Relaxed surfaces of Ta6S (C2/c)

Miller indices refer to the conventional cell with roughly a = 14.2 Å, b = 5.3 Å, c = 14.8 Å, beta = 118.0°. A slab's termination, or an adsorbate's site, needn't be the most stable one. Unless it was free, the lattice is the bulk crystal's, which may come from another functional.

A (001) slab (4 S and 24 Ta atoms), relaxed in r2SCAN:
28
Lattice="5.2752 0 0 2.6376 7.0989 0 0 0 26.8512" pbc="T T F"
S 5.735 5.342 7.335
Ta 4.383 1.826 7.749
Ta 1.789 0.264 8.182
Ta 1.818 3.371 8.217
Ta 4.355 4.302 9.19
Ta 7.12 6.423 9.184
Ta 3.109 1.791 10.235
Ta 5.763 1.85 10.191
Ta 4.34 6.381 10.988
Ta 1.864 4.324 11.089
Ta 4.506 0.221 12.094
Ta 4.409 3.39 12.211
S 5.744 5.449 12.844
Ta 1.798 1.662 12.852
S 4.807 1.768 14.008
Ta 3.477 5.555 14
Ta 6.141 3.827 14.64
Ta 6.044 6.996 14.757
Ta 3.411 2.894 15.762
Ta 0.936 0.836 15.863
Ta 2.166 5.427 16.616
Ta 4.787 5.367 16.66
Ta 3.431 0.794 17.667
Ta 6.195 2.916 17.661
Ta 3.457 3.846 18.634
Ta 3.486 6.953 18.669
Ta 6.168 5.391 19.103
S 4.815 1.875 19.516
